Relaxed structures: Pm-3m CoAl(100) on C2/m Gd3BiO3(100)

6 cells of CoAl(100) on 1 of Gd3BiO3(100), with [011] along [010]; the film is strained by −1.2% and −1.3% in the plane and +1.0% along its normal. The learned potential PET-MAD placed the film on the substrate, for up to three pairs of terminations. DFT then relaxed up to 6 Å on each side of the interface, with the rest of the substrate held and the rest of the film rigid, and the same atoms of each slab alone.

The interface (30 Al, 8 Bi, 30 Co, 24 Gd and 24 O atoms), relaxed in r2SCAN+rVV10:
116
Lattice="3.9347 0 0 0 11.7942 0 0 0 50.4" pbc="T T F"
O 3.933 2.961 7.343
Bi 1.965 8.061 7.558
Gd 3.932 5.14 7.967
Gd 3.93 10.626 8.023
Gd 1.966 2.316 8.15
O 1.965 11.754 8.299
O 1.966 4.477 8.671
O 3.933 5.829 10.068
O 3.934 10.346 10.224
Gd 3.931 7.993 10.376
Gd 1.964 11.494 10.711
Bi 0 2.198 10.837
Gd 1.966 5.072 10.858
O 1.966 7.558 11.441
O 1.967 11.376 12.908
Gd 1.967 2.103 13.583
Bi 0 4.946 13.567
Gd 1.967 7.511 13.674
Gd 0 10.92 13.949
O 0 8.603 14.038
O 0 1.306 14.372
O 1.967 2.689 15.777
O 1.967 7.186 16.112
Gd 1.967 4.869 16.201
Gd 0 8.278 16.476
Gd 0 1.891 16.566
Bi 1.967 10.843 16.583
O 0 4.413 17.242
O 0 8.219 18.701
Bi 1.967 1.788 19.36
Gd 0 10.74 19.376
Gd 0 4.353 19.467
Gd 1.967 7.762 19.742
O 1.967 5.445 19.831
O 1.967 9.942 20.166
O 0 11.325 21.57
O 0 4.028 21.905
Gd 0 1.711 21.994
Gd 1.967 5.12 22.269
Bi 0 7.685 22.376
Gd 1.967 10.528 22.359
O 1.967 1.255 23.035
O 1.961 4.961 24.5
Gd 1.94 7.673 25.176
Bi 3.917 10.424 25.17
Gd 1.992 1.191 25.306
Gd 3.918 4.598 25.48
O 0.035 2.352 25.735
O 3.914 6.746 25.942
O 1.909 8.223 27.311
O 2.014 0.884 27.522
Gd 1.797 10.416 27.992
Gd 3.873 7.476 28.121
Gd 0.038 1.838 28.217
Bi 2.322 4.612 28.534
O 3.783 9.646 28.906
Co 0.47 4.664 30.336
Co 2.479 2.744 30.411
Co 2.453 6.551 30.399
Co 2.838 10.522 30.45
Co 0.689 0.696 30.46
Co 0.556 8.728 30.495
Al 2.634 0.746 31.744
Al 0.547 2.709 31.733
Al 0.523 6.638 31.708
Al 2.493 4.66 31.797
Al 2.54 8.558 31.781
Al 0.742 10.598 31.857
Co 2.547 2.697 33.238
Co 0.559 4.671 33.224
Co 2.533 6.624 33.241
Co 0.599 8.588 33.241
Co 0.625 0.754 33.266
Co 2.627 10.573 33.253
Al 2.579 0.741 34.648
Al 0.591 2.71 34.643
Al 2.548 4.664 34.642
Al 0.583 6.629 34.64
Al 2.567 8.596 34.644
Al 0.624 10.565 34.655
Co 0.599 0.736 36.085
Co 2.566 2.702 36.085
Co 0.599 4.667 36.085
Co 2.566 6.633 36.085
Co 0.599 8.599 36.085
Co 2.566 10.565 36.085
Al 2.566 0.736 37.507
Al 0.599 2.702 37.507
Al 2.566 4.667 37.507
Al 0.599 6.633 37.507
Al 2.566 8.599 37.507
Al 0.599 10.565 37.507
Co 0.6 0.736 38.919
Co 2.567 2.702 38.919
Co 0.6 4.668 38.919
Co 2.567 6.633 38.919
Co 0.6 8.599 38.919
Co 2.567 10.565 38.919
Al 2.566 0.735 40.327
Al 0.598 2.701 40.327
Al 2.566 4.667 40.327
Al 0.598 6.632 40.327
Al 2.566 8.598 40.327
Al 0.598 10.564 40.327
Co 0.598 0.735 41.79
Co 2.566 2.701 41.79
Co 0.598 4.667 41.79
Co 2.566 6.632 41.79
Co 0.598 8.598 41.79
Co 2.566 10.564 41.79
Al 2.564 0.736 43.138
Al 0.597 2.702 43.138
Al 2.564 4.668 43.138
Al 0.597 6.633 43.138
Al 2.564 8.599 43.138
Al 0.597 10.565 43.138

The strained slab of Pm-3m CoAl(100) alone (30 Al and 30 Co atoms), relaxed in r2SCAN+rVV10:
60
Lattice="3.9347 0 0 0 11.7942 0 0 0 25.6" pbc="T T F"
Co 0.6 0.727 6.448
Co 2.568 2.692 6.448
Co 0.601 4.659 6.448
Co 2.567 6.624 6.448
Co 0.601 8.59 6.448
Co 2.568 10.555 6.448
Al 2.568 0.727 7.741
Al 0.6 2.693 7.741
Al 2.568 4.658 7.74
Al 0.6 6.624 7.741
Al 2.568 8.59 7.741
Al 0.601 10.556 7.741
Co 0.6 0.727 9.215
Co 2.568 2.693 9.215
Co 0.6 4.658 9.215
Co 2.568 6.624 9.215
Co 0.6 8.59 9.215
Co 2.568 10.556 9.215
Al 2.568 0.727 10.61
Al 0.6 2.693 10.61
Al 2.568 4.658 10.61
Al 0.6 6.624 10.61
Al 2.568 8.59 10.61
Al 0.6 10.556 10.61
Co 0.6 0.727 12.045
Co 2.568 2.693 12.045
Co 0.6 4.658 12.045
Co 2.568 6.624 12.045
Co 0.6 8.59 12.045
Co 2.568 10.556 12.045
Al 2.568 0.727 13.468
Al 0.6 2.693 13.468
Al 2.568 4.658 13.468
Al 0.6 6.624 13.468
Al 2.568 8.59 13.468
Al 0.6 10.556 13.468
Co 0.601 0.727 14.879
Co 2.569 2.693 14.879
Co 0.601 4.659 14.879
Co 2.569 6.624 14.879
Co 0.601 8.59 14.879
Co 2.569 10.556 14.879
Al 2.567 0.726 16.287
Al 0.6 2.692 16.287
Al 2.567 4.657 16.287
Al 0.6 6.623 16.287
Al 2.567 8.589 16.287
Al 0.6 10.555 16.287
Co 0.6 0.726 17.75
Co 2.567 2.692 17.75
Co 0.6 4.657 17.75
Co 2.567 6.623 17.75
Co 0.6 8.589 17.75
Co 2.567 10.555 17.75
Al 2.566 0.727 19.098
Al 0.599 2.693 19.098
Al 2.566 4.659 19.098
Al 0.599 6.624 19.098
Al 2.566 8.59 19.098
Al 0.599 10.556 19.098

The interface (30 Al, 8 Bi, 30 Co, 24 Gd and 24 O atoms), relaxed in r2SCAN+rVV10:
116
Lattice="3.9347 0 0 0 11.7942 0 0 0 50.4" pbc="T T F"
O 3.933 2.961 7.086
Bi 1.965 8.061 7.301
Gd 3.932 5.14 7.71
Gd 3.93 10.626 7.766
Gd 1.966 2.316 7.893
O 1.965 11.754 8.042
O 1.966 4.477 8.414
O 3.933 5.829 9.811
O 3.934 10.346 9.967
Gd 3.931 7.993 10.119
Gd 1.964 11.494 10.454
Bi 0 2.198 10.58
Gd 1.966 5.072 10.601
O 1.966 7.558 11.184
O 1.967 11.376 12.651
Gd 1.967 2.103 13.327
Bi 0 4.946 13.31
Gd 1.967 7.511 13.417
Gd 0 10.92 13.692
O 0 8.603 13.781
O 0 1.306 14.116
O 1.967 2.689 15.52
Gd 1.967 4.869 15.944
O 1.967 7.186 15.855
Gd 0 8.278 16.219
Gd 0 1.891 16.309
Bi 1.967 10.843 16.326
O 0 4.413 16.985
O 0 8.219 18.444
Bi 1.967 1.788 19.103
Gd 0 10.74 19.12
Gd 0 4.353 19.21
Gd 1.967 7.762 19.485
O 1.967 5.445 19.574
O 1.967 9.942 19.909
O 0 11.325 21.314
O 0 4.028 21.648
Gd 0 1.711 21.737
Gd 1.967 5.12 22.012
Bi 0 7.685 22.119
Gd 1.967 10.528 22.103
O 1.967 1.255 22.778
O 1.965 5.044 24.257
Gd 1.966 1.175 25.004
Gd 1.963 7.675 24.957
Bi 3.932 10.43 24.969
Gd 3.932 4.643 25.278
O 3.933 2.332 25.396
O 3.93 6.811 25.73
O 1.961 8.276 27.12
O 1.965 0.946 27.28
Gd 3.933 1.975 27.747
Gd 1.96 10.436 27.791
Gd 3.929 7.475 27.923
Bi 1.965 4.655 28.07
O 3.927 9.706 28.741
Al 3.922 9.691 30.585
Al 1.954 3.655 30.734
Al 3.922 5.63 30.731
Al 1.955 7.559 30.699
Al 3.922 1.696 30.819
Al 1.954 11.68 30.782
Co 3.922 7.657 32.079
Co 1.954 9.607 32.068
Co 3.922 3.709 32.191
Co 1.954 5.643 32.201
Co 3.922 11.55 32.222
Co 1.955 1.759 32.257
Al 3.921 5.696 33.618
Al 1.954 7.646 33.578
Al 3.922 9.584 33.59
Al 1.954 11.549 33.635
Al 3.922 1.73 33.655
Al 1.954 3.715 33.651
Co 1.954 1.739 35.084
Co 3.921 3.712 35.069
Co 1.954 5.682 35.064
Co 3.921 7.644 35.058
Co 1.954 9.589 35.054
Co 3.921 11.554 35.077
Al 3.921 1.739 36.488
Al 1.954 3.705 36.488
Al 3.921 5.67 36.488
Al 1.954 7.636 36.488
Al 3.921 9.602 36.488
Al 1.954 11.568 36.488
Co 1.954 1.739 37.91
Co 3.921 3.705 37.91
Co 1.954 5.67 37.91
Co 3.921 7.636 37.91
Co 1.954 9.602 37.91
Co 3.921 11.568 37.91
Al 3.921 1.739 39.318
Al 1.953 3.705 39.318
Al 3.921 5.67 39.318
Al 1.953 7.636 39.318
Al 3.921 9.602 39.318
Al 1.953 11.567 39.318
Co 1.954 1.739 40.713
Co 3.921 3.704 40.713
Co 1.954 5.67 40.713
Co 3.921 7.636 40.713
Co 1.954 9.601 40.713
Co 3.921 11.567 40.713
Al 3.92 1.738 42.165
Al 1.953 3.704 42.165
Al 3.92 5.669 42.165
Al 1.953 7.635 42.165
Al 3.92 9.601 42.165
Al 1.953 11.566 42.165
Co 1.953 1.738 43.45
Co 3.92 3.704 43.45
Co 1.953 5.669 43.45
Co 3.92 7.635 43.45
Co 1.953 9.601 43.45
Co 3.92 11.566 43.45

The strained slab of Pm-3m CoAl(100) alone (30 Al and 30 Co atoms), relaxed in r2SCAN+rVV10:
60
Lattice="3.9347 0 0 0 11.7942 0 0 0 25.6" pbc="T T F"
Al 3.912 1.802 6.384
Al 1.945 3.767 6.384
Al 3.912 5.733 6.384
Al 1.945 7.699 6.384
Al 3.912 9.665 6.384
Al 1.945 11.63 6.384
Co 1.945 1.802 7.763
Co 3.912 3.767 7.763
Co 1.945 5.733 7.763
Co 3.912 7.699 7.763
Co 1.945 9.665 7.763
Co 3.912 11.63 7.763
Al 3.912 1.802 9.264
Al 1.945 3.767 9.264
Al 3.912 5.733 9.264
Al 1.945 7.699 9.264
Al 3.912 9.665 9.264
Al 1.945 11.63 9.264
Co 1.945 1.802 10.708
Co 3.912 3.767 10.708
Co 1.945 5.733 10.708
Co 3.912 7.699 10.708
Co 1.945 9.665 10.708
Co 3.912 11.63 10.708
Al 3.912 1.802 12.135
Al 1.945 3.767 12.135
Al 3.912 5.733 12.135
Al 1.945 7.699 12.135
Al 3.912 9.665 12.135
Al 1.945 11.63 12.135
Co 1.945 1.802 13.557
Co 3.912 3.767 13.557
Co 1.945 5.733 13.557
Co 3.912 7.699 13.557
Co 1.945 9.665 13.557
Co 3.912 11.63 13.557
Al 3.911 1.801 14.965
Al 1.944 3.767 14.965
Al 3.911 5.733 14.965
Al 1.944 7.699 14.965
Al 3.911 9.664 14.965
Al 1.944 11.63 14.965
Co 1.944 1.801 16.36
Co 3.912 3.767 16.36
Co 1.944 5.733 16.36
Co 3.912 7.699 16.36
Co 1.944 9.664 16.36
Co 3.912 11.63 16.36
Al 3.91 1.8 17.812
Al 1.943 3.766 17.812
Al 3.91 5.732 17.812
Al 1.943 7.698 17.812
Al 3.91 9.663 17.812
Al 1.943 11.629 17.812
Co 1.943 1.8 19.097
Co 3.911 3.766 19.097
Co 1.943 5.732 19.097
Co 3.911 7.698 19.097
Co 1.943 9.663 19.097
Co 3.911 11.629 19.097
